Relaxed structures from a DFT study of CO2 adsorbed on Si(100)-(2×1), with one Cl on each dimer atom

They can include metastable forms and reference structures, such as a clean host or a free molecule. Learned potentials proposed many of the starting structures, and made any amorphous part.

A slab (CCl8H16O2Si56), relaxed in r2SCAN+rVV10 with the first 32 atoms held:
83
Lattice="10.8715 0 0 0 10.8715 0 0 0 28" pbc="T T F"
H 0.805 0.805 5.004
H 6.24 0.804 5
H 1.913 1.913 5.004
H 7.35 1.914 5
H 3.523 3.523 5.004
H 8.958 3.522 5
H 4.63 4.63 5.004
H 10.068 4.632 5
H 0.804 6.24 5
H 6.241 6.241 5.004
H 7.348 7.348 5.004
H 1.914 7.35 5
H 3.522 8.958 5
H 8.959 8.959 5.004
H 4.632 10.068 5
H 10.066 10.066 5.004
Si 0 0 5.927
Si 5.436 0 5.927
Si 2.718 2.718 5.927
Si 8.154 2.718 5.927
Si 0 5.436 5.927
Si 5.436 5.436 5.927
Si 2.718 8.154 5.927
Si 8.154 8.154 5.927
Si 4.077 1.359 7.286
Si 9.513 1.359 7.286
Si 1.359 4.077 7.286
Si 6.795 4.077 7.286
Si 4.077 6.795 7.286
Si 9.513 6.795 7.286
Si 1.359 9.513 7.286
Si 6.795 9.513 7.286
Si 8.132 0.022 8.643
Si 5.458 2.696 8.643
Si 10.85 2.74 8.643
Si 8.176 5.414 8.643
Si 2.696 5.458 8.643
Si 0.022 8.132 8.643
Si 5.414 8.176 8.643
Si 2.74 10.85 8.643
Si 1.36 1.359 9.922
Si 4.077 4.077 9.922
Si 6.795 6.795 9.922
Si 9.513 9.512 9.922
Si 6.795 1.359 10.077
Si 9.513 4.077 10.077
Si 1.36 6.795 10.077
Si 4.077 9.513 10.077
Si 0.001 -0.001 11.244
Si 2.719 2.718 11.243
Si 5.436 5.436 11.244
Si 8.154 8.153 11.244
Si 5.436 0 11.473
Si 8.153 2.719 11.473
Si 0 5.436 11.473
Si 2.718 8.154 11.475
Si 9.579 1.293 12.723
Si 4.012 1.425 12.725
Si 1.426 4.012 12.723
Si 6.729 4.143 12.725
Si 4.143 6.729 12.725
Si 9.447 6.86 12.725
Si 6.86 9.446 12.723
Si 1.294 9.578 12.726
Si 2.217 0.502 13.94
Si 0.506 2.213 13.932
Si 4.933 3.221 13.939
Si 3.222 4.932 13.938
Si 7.651 5.938 13.939
Si 5.94 7.649 13.938
Si 10.37 8.655 13.94
Si 8.659 10.366 13.932
Cl 2.71 0.01 15.874
Cl 8.147 0.001 15.866
Cl -0.001 2.726 15.865
Cl 5.431 2.726 15.873
Cl 2.724 5.429 15.872
Cl 8.147 5.44 15.873
Cl 5.443 8.148 15.873
Cl 10.862 8.162 15.874
O 0.12 10.757 18.201
C 10.186 0.684 18.449
O 9.382 1.48 18.705

A slab (CCl8H16O2Si56), relaxed in r2SCAN+rVV10 with the first 32 atoms held:
83
Lattice="10.8715 0 0 0 10.8715 0 0 0 28" pbc="T T F"
H 0.805 0.805 5.004
H 6.24 0.804 5
H 1.913 1.913 5.004
H 7.35 1.914 5
H 3.523 3.523 5.004
H 8.958 3.522 5
H 4.63 4.63 5.004
H 10.068 4.632 5
H 0.804 6.24 5
H 6.241 6.241 5.004
H 7.348 7.348 5.004
H 1.914 7.35 5
H 3.522 8.958 5
H 8.959 8.959 5.004
H 4.632 10.068 5
H 10.066 10.066 5.004
Si 0 0 5.927
Si 5.436 0 5.927
Si 2.718 2.718 5.927
Si 8.154 2.718 5.927
Si 0 5.436 5.927
Si 5.436 5.436 5.927
Si 2.718 8.154 5.927
Si 8.154 8.154 5.927
Si 4.077 1.359 7.286
Si 9.513 1.359 7.286
Si 1.359 4.077 7.286
Si 6.795 4.077 7.286
Si 4.077 6.795 7.286
Si 9.513 6.795 7.286
Si 1.359 9.513 7.286
Si 6.795 9.513 7.286
Si 8.132 0.022 8.643
Si 5.458 2.696 8.643
Si 10.85 2.74 8.643
Si 8.176 5.414 8.643
Si 2.696 5.458 8.643
Si 0.022 8.132 8.643
Si 5.414 8.175 8.643
Si 2.74 10.85 8.643
Si 1.359 1.359 9.922
Si 4.077 4.077 9.922
Si 6.795 6.795 9.922
Si 9.513 9.513 9.922
Si 6.795 1.359 10.077
Si 9.512 4.077 10.077
Si 1.359 6.794 10.077
Si 4.077 9.512 10.076
Si 0 0.001 11.244
Si 2.718 2.718 11.243
Si 5.437 5.436 11.244
Si 8.154 8.153 11.243
Si 5.436 0 11.473
Si 8.154 2.718 11.474
Si -0.001 5.435 11.474
Si 2.718 8.153 11.473
Si 9.577 1.292 12.726
Si 4.011 1.424 12.723
Si 1.424 4.01 12.725
Si 6.728 4.141 12.725
Si 4.141 6.727 12.723
Si 9.446 6.86 12.725
Si 6.86 9.447 12.723
Si 1.292 9.576 12.723
Si 2.214 0.502 13.934
Si 0.503 2.213 13.938
Si 4.931 3.22 13.938
Si 3.221 4.931 13.938
Si 7.649 5.939 13.938
Si 5.938 7.649 13.934
Si 10.367 8.656 13.938
Si 8.656 10.367 13.938
Cl 2.725 0.012 15.87
Cl 0.011 2.709 15.874
Cl 5.427 2.723 15.873
Cl 2.725 5.44 15.868
Cl 8.145 5.447 15.874
Cl 0.005 8.161 15.869
Cl 5.447 8.161 15.87
Cl 8.159 10.863 15.873
O 2.279 7.719 18.268
C 3.093 8.528 18.436
O 3.908 9.337 18.608

A slab (CCl8H16O2Si56), relaxed in r2SCAN+rVV10 with the first 32 atoms held:
83
Lattice="10.8715 0 0 0 10.8715 0 0 0 28" pbc="T T F"
H 0.805 0.805 5.004
H 6.24 0.804 5
H 1.913 1.913 5.004
H 7.35 1.914 5
H 3.523 3.523 5.004
H 8.958 3.522 5
H 4.63 4.63 5.004
H 10.068 4.632 5
H 0.804 6.24 5
H 6.241 6.241 5.004
H 7.348 7.348 5.004
H 1.914 7.35 5
H 3.522 8.958 5
H 8.959 8.959 5.004
H 4.632 10.068 5
H 10.066 10.066 5.004
Si 0 0 5.927
Si 5.436 0 5.927
Si 2.718 2.718 5.927
Si 8.154 2.718 5.927
Si 0 5.436 5.927
Si 5.436 5.436 5.927
Si 2.718 8.154 5.927
Si 8.154 8.154 5.927
Si 4.077 1.359 7.286
Si 9.513 1.359 7.286
Si 1.359 4.077 7.286
Si 6.795 4.077 7.286
Si 4.077 6.795 7.286
Si 9.513 6.795 7.286
Si 1.359 9.513 7.286
Si 6.795 9.513 7.286
Si 8.132 0.022 8.643
Si 5.458 2.696 8.643
Si 10.85 2.74 8.643
Si 8.176 5.414 8.643
Si 2.696 5.457 8.643
Si 0.022 8.132 8.643
Si 5.414 8.176 8.643
Si 2.74 10.85 8.643
Si 1.359 1.359 9.922
Si 4.077 4.077 9.922
Si 6.795 6.795 9.922
Si 9.512 9.512 9.922
Si 6.795 1.359 10.077
Si 9.513 4.077 10.077
Si 1.36 6.795 10.077
Si 4.077 9.513 10.077
Si 0 0 11.243
Si 2.718 2.717 11.244
Si 5.436 5.436 11.243
Si 8.153 8.154 11.244
Si 5.436 0 11.475
Si 8.154 2.717 11.473
Si 0 5.436 11.473
Si 2.719 8.154 11.474
Si 9.578 1.293 12.724
Si 4.011 1.425 12.726
Si 1.425 4.012 12.723
Si 6.729 4.142 12.723
Si 4.143 6.729 12.725
Si 9.448 6.861 12.723
Si 6.861 9.447 12.726
Si 1.294 9.579 12.724
Si 2.214 0.504 13.939
Si 0.504 2.215 13.935
Si 4.933 3.222 13.938
Si 3.221 4.932 13.937
Si 7.652 5.939 13.935
Si 5.94 7.649 13.939
Si 10.369 8.656 13.937
Si 8.659 10.367 13.939
Cl 2.707 0.007 15.874
Cl 5.43 2.727 15.873
Cl 10.865 2.712 15.869
Cl 2.716 5.433 15.869
Cl 8.15 5.428 15.868
Cl 0 8.148 15.867
Cl 5.444 8.141 15.876
Cl 8.165 10.864 15.875
O 0.64 6.053 18.416
C 10.688 5.239 18.496
O 9.864 4.426 18.581

A slab (CCl8H16O2Si56), relaxed in r2SCAN+rVV10 with the first 32 atoms held:
83
Lattice="10.8715 0 0 0 10.8715 0 0 0 28" pbc="T T F"
H 0.805 0.805 5.004
H 6.24 0.804 5
H 1.913 1.913 5.004
H 7.35 1.914 5
H 3.523 3.523 5.004
H 8.958 3.522 5
H 4.63 4.63 5.004
H 10.068 4.632 5
H 0.804 6.24 5
H 6.241 6.241 5.004
H 7.348 7.348 5.004
H 1.914 7.35 5
H 3.522 8.958 5
H 8.959 8.959 5.004
H 4.632 10.068 5
H 10.066 10.066 5.004
Si 0 0 5.927
Si 5.436 0 5.927
Si 2.718 2.718 5.927
Si 8.154 2.718 5.927
Si 0 5.436 5.927
Si 5.436 5.436 5.927
Si 2.718 8.154 5.927
Si 8.154 8.154 5.927
Si 4.077 1.359 7.286
Si 9.513 1.359 7.286
Si 1.359 4.077 7.286
Si 6.795 4.077 7.286
Si 4.077 6.795 7.286
Si 9.513 6.795 7.286
Si 1.359 9.513 7.286
Si 6.795 9.513 7.286
Si 8.132 0.022 8.643
Si 5.458 2.696 8.643
Si 10.85 2.74 8.643
Si 8.176 5.414 8.643
Si 2.697 5.457 8.643
Si 0.022 8.132 8.643
Si 5.415 8.175 8.643
Si 2.74 10.85 8.643
Si 1.359 1.359 9.921
Si 4.077 4.077 9.923
Si 6.795 6.794 9.923
Si 9.512 9.511 9.921
Si 6.795 1.359 10.077
Si 9.513 4.077 10.077
Si 1.359 6.794 10.077
Si 4.077 9.512 10.077
Si 0 -0.001 11.241
Si 2.718 2.718 11.244
Si 5.436 5.435 11.246
Si 8.154 8.153 11.245
Si 5.437 -0.001 11.474
Si 8.153 2.718 11.474
Si 0 5.435 11.475
Si 2.719 8.152 11.473
Si 9.578 1.291 12.722
Si 4.013 1.425 12.724
Si 1.426 4.012 12.726
Si 6.729 4.141 12.726
Si 4.142 6.727 12.727
Si 9.448 6.86 12.726
Si 6.861 9.447 12.726
Si 1.292 9.576 12.72
Si 2.215 0.501 13.931
Si 0.503 2.212 13.933
Si 4.933 3.22 13.942
Si 3.222 4.931 13.943
Si 7.651 5.939 13.938
Si 5.94 7.649 13.939
Si 10.369 8.657 13.939
Si 8.658 10.368 13.939
Cl 5.426 2.718 15.874
Cl 10.854 2.709 15.866
Cl 2.723 5.421 15.877
Cl 8.146 5.444 15.874
Cl 5.446 8.144 15.875
Cl 10.868 8.167 15.874
Cl 2.716 10.843 15.86
Cl 8.168 10.866 15.875
O 2.646 2.597 18.212
C 1.855 1.796 18.497
O 1.065 0.997 18.788
